Relaxed structures: Pm-3n W(100) on I-42m Zr3GeO8(001)

1 cell of W(100) on 1 of Zr3GeO8(001), with [001] along [100]; the film is strained by −0.6% and −0.6% in the plane and +0.4% along its normal. The learned potential PET-MAD placed the film on the substrate, for up to three pairs of terminations. DFT then relaxed up to 6 Å on each side of the interface, with the rest of the substrate held and the rest of the film rigid, and the same atoms of each slab alone.

The interface (Ge4O32W20Zr12), relaxed in r2SCAN+rVV10:
68
Lattice="5.0088 0 0 0 5.0088 0 0 0 48" pbc="T T F"
O 1.163 1.177 7.326
O 3.839 3.853 7.327
Zr 2.498 0.009 8.284
Zr 5.004 2.514 8.285
O 3.505 1.508 9.176
O 1.502 3.511 9.175
O 1.074 1.077 10.002
O 3.936 3.934 10.002
Ge 0 0 10.913
Zr 2.503 2.506 10.889
O 3.93 1.078 11.825
O 1.079 3.932 11.825
O 1.519 1.519 12.568
O 3.49 3.49 12.568
Zr 2.504 0 13.52
Zr 0 2.504 13.52
O 4.023 0.986 14.471
O 0.986 4.023 14.471
O 1.435 1.435 15.196
O 3.573 3.573 15.196
Zr 0 0 16.133
Ge 2.504 2.504 16.133
O 3.573 1.435 17.07
O 1.435 3.573 17.07
O 0.986 0.986 17.795
O 4.023 4.023 17.795
Zr 2.504 0 18.747
Zr 0 2.504 18.747
O 3.49 1.519 19.698
O 1.519 3.49 19.698
O 1.069 1.069 20.423
O 3.94 3.94 20.423
Ge 0 0 21.36
Zr 2.504 2.504 21.36
O 3.97 1.08 22.308
O 1.043 3.895 22.263
O 1.52 1.488 22.996
O 3.432 3.498 23.088
Zr 0.03 2.478 23.913
Zr 2.442 4.989 24.026
O 0.689 4.212 24.769
O 3.747 1.274 24.924
O 1.185 1.67 25.721
O 3.1 3.986 25.944
Zr 4.796 0.168 26.362
Ge 2.211 2.694 27.002
O 0.761 3.744 27.47
O 4.955 1.034 28.223
W 0.012 4.338 29.411
W 3.653 1.936 29.606
W 1.197 1.898 29.681
W 2.46 4.372 30.575
W 4.957 0.635 31.998
W 2.461 1.885 32.019
W 4.955 3.166 31.996
W 2.451 4.381 33.178
W 1.198 1.885 34.512
W 3.702 1.886 34.513
W 4.953 4.39 34.512
W 2.451 4.389 35.755
W 4.956 0.624 37.045
W 2.452 1.886 37.023
W 4.954 3.145 37.048
W 2.452 4.389 38.298
W 1.196 1.886 39.481
W 3.719 1.887 39.481
W 4.959 4.392 39.716
W 2.456 4.388 40.686

The strained slab of Pm-3n W(100) alone (W20), relaxed in r2SCAN+rVV10:
20
Lattice="5.0088 0 0 0 5.0088 0 0 0 25.6" pbc="T T F"
W 0.018 4.382 7.203
W 1.259 1.878 7.331
W 3.789 1.878 7.332
W 2.522 4.383 8.217
W 0.018 0.614 9.688
W 2.522 1.878 9.708
W 0.018 3.142 9.688
W 2.522 4.383 10.877
W 1.271 1.877 12.194
W 3.775 1.878 12.195
W 0.017 4.383 12.194
W 2.524 4.382 13.437
W 0.02 0.617 14.727
W 2.525 1.879 14.706
W 0.018 3.138 14.73
W 2.525 4.382 15.98
W 1.268 1.879 17.164
W 3.792 1.88 17.163
W 0.023 4.385 17.398
W 2.529 4.38 18.368

The interface (Ge4O32W20Zr12), relaxed in r2SCAN+rVV10:
68
Lattice="5.0088 0 0 0 5.0088 0 0 0 48" pbc="T T F"
O 1.334 1.342 7.458
O 3.663 3.671 7.457
Ge 2.499 2.505 8.163
Zr 5.003 0.002 8.394
O 3.58 1.425 9.125
O 1.418 3.585 9.126
O 0.961 0.966 10.06
O 4.038 4.044 10.059
Zr 2.501 0.003 10.95
Zr 5.007 2.507 10.949
O 3.478 1.532 11.88
O 1.53 3.48 11.879
O 1.069 1.069 12.642
O 3.94 3.94 12.642
Ge 0 0 13.579
Zr 2.504 2.504 13.579
O 3.94 1.069 14.516
O 1.069 3.94 14.516
O 1.519 1.519 15.241
O 3.49 3.49 15.241
Zr 2.504 0 16.193
Zr 0 2.504 16.193
O 4.023 0.986 17.144
O 0.986 4.023 17.144
O 1.435 1.435 17.869
O 3.573 3.573 17.869
Zr 0 0 18.806
Ge 2.504 2.504 18.806
O 3.573 1.435 19.743
O 1.435 3.573 19.743
O 0.986 0.986 20.468
O 4.023 4.023 20.468
Zr 2.504 0 21.42
Zr 0 2.504 21.42
O 3.475 1.538 22.34
O 1.501 3.504 22.392
O 1.086 1.067 23.116
O 3.932 3.943 23.099
Ge 5.003 0.005 24.022
Zr 2.506 2.503 24.041
O 3.944 1.126 24.873
O 1.03 3.971 25.024
O 3.467 3.509 25.698
O 1.57 1.554 25.787
Zr 4.992 2.538 26.6
Zr 2.487 4.983 26.646
O 4.238 0.799 27.295
O 1.3 3.7 27.74
W 3.942 1.062 29.237
W 0.122 3.545 29.499
W 2.642 3.569 29.462
W 1.417 1.063 30.409
W 3.901 4.821 31.843
W 3.912 2.304 31.862
W 1.409 3.56 31.857
W 1.397 1.055 33.027
W 3.905 1.059 34.361
W 0.15 3.563 34.361
W 2.653 3.564 34.362
W 1.402 1.059 35.604
W 3.908 2.302 36.894
W 1.403 3.564 36.872
W 3.905 4.823 36.897
W 1.403 1.059 38.147
W 0.147 3.564 39.33
W 2.67 3.565 39.33
W 3.911 1.062 39.565
W 1.408 1.057 40.535

The interface (Ge4O32W20Zr12), relaxed in r2SCAN+rVV10:
68
Lattice="5.0088 0 0 0 5.0088 0 0 0 46.08" pbc="T T F"
O 1.334 1.342 6.564
O 3.663 3.671 6.562
Ge 2.499 2.505 7.269
Zr 5.003 0.002 7.499
O 3.58 1.425 8.23
O 1.418 3.585 8.231
O 0.961 0.966 9.166
O 4.038 4.044 9.164
Zr 2.501 0.003 10.055
Zr 5.007 2.507 10.055
O 3.478 1.532 10.986
O 1.53 3.48 10.984
O 1.069 1.069 11.748
O 3.94 3.94 11.748
Ge 0 0 12.685
Zr 2.504 2.504 12.685
O 3.94 1.069 13.622
O 1.069 3.94 13.622
O 1.519 1.519 14.347
O 3.49 3.49 14.347
Zr 2.504 0 15.298
Zr 0 2.504 15.298
O 4.023 0.986 16.25
O 0.986 4.023 16.25
O 1.435 1.435 16.975
O 3.573 3.573 16.975
Zr 0 0 17.912
Ge 2.504 2.504 17.912
O 3.573 1.435 18.849
O 1.435 3.573 18.849
O 0.986 0.986 19.574
O 4.023 4.023 19.574
Zr 2.504 0 20.525
Zr 0 2.504 20.525
O 3.489 1.521 21.467
O 1.519 3.49 21.467
O 1.078 1.081 22.227
O 3.929 3.929 22.225
Ge 0 0 23.131
Zr 2.506 2.507 23.152
O 3.926 1.067 24.035
O 1.071 3.932 24.036
O 1.553 1.558 24.895
O 3.47 3.463 24.906
Zr 2.549 0.033 25.762
Zr 0.034 2.546 25.773
O 4.125 0.937 26.595
O 0.975 4.129 26.602
W 0.047 0.042 28.227
W 0.045 2.546 29.344
W 2.523 1.288 29.487
W 2.577 3.809 29.485
W 0.045 0.043 30.724
W 1.292 2.543 31.932
W 3.808 2.551 31.931
W 2.549 0.042 31.967
W 0.045 0.043 33.237
W 2.55 1.296 34.479
W 0.046 2.547 34.479
W 2.549 3.8 34.479
W 0.046 0.042 35.78
W 2.553 0.044 36.955
W 1.292 2.547 36.965
W 3.815 2.546 36.964
W 0.051 0.039 38.428
W 2.559 1.295 39.302
W 2.556 3.797 39.305
W 0.053 2.552 39.432

The strained slab of Pm-3n W(100) alone (W20), relaxed in r2SCAN+rVV10:
20
Lattice="5.0088 0 0 0 5.0088 0 0 0 25.6" pbc="T T F"
W 0.059 0.073 7.24
W 0.059 2.577 8.244
W 2.564 1.314 8.402
W 2.563 3.839 8.401
W 0.059 0.072 9.627
W 1.307 2.577 10.846
W 3.82 2.577 10.846
W 2.563 0.072 10.902
W 0.059 0.072 12.186
W 2.563 1.325 13.404
W 0.059 2.576 13.404
W 2.563 3.829 13.403
W 0.059 0.071 14.705
W 2.567 0.073 15.88
W 1.306 2.576 15.889
W 3.828 2.575 15.889
W 0.065 0.068 17.353
W 2.573 1.324 18.227
W 2.57 3.826 18.23
W 0.067 2.582 18.357
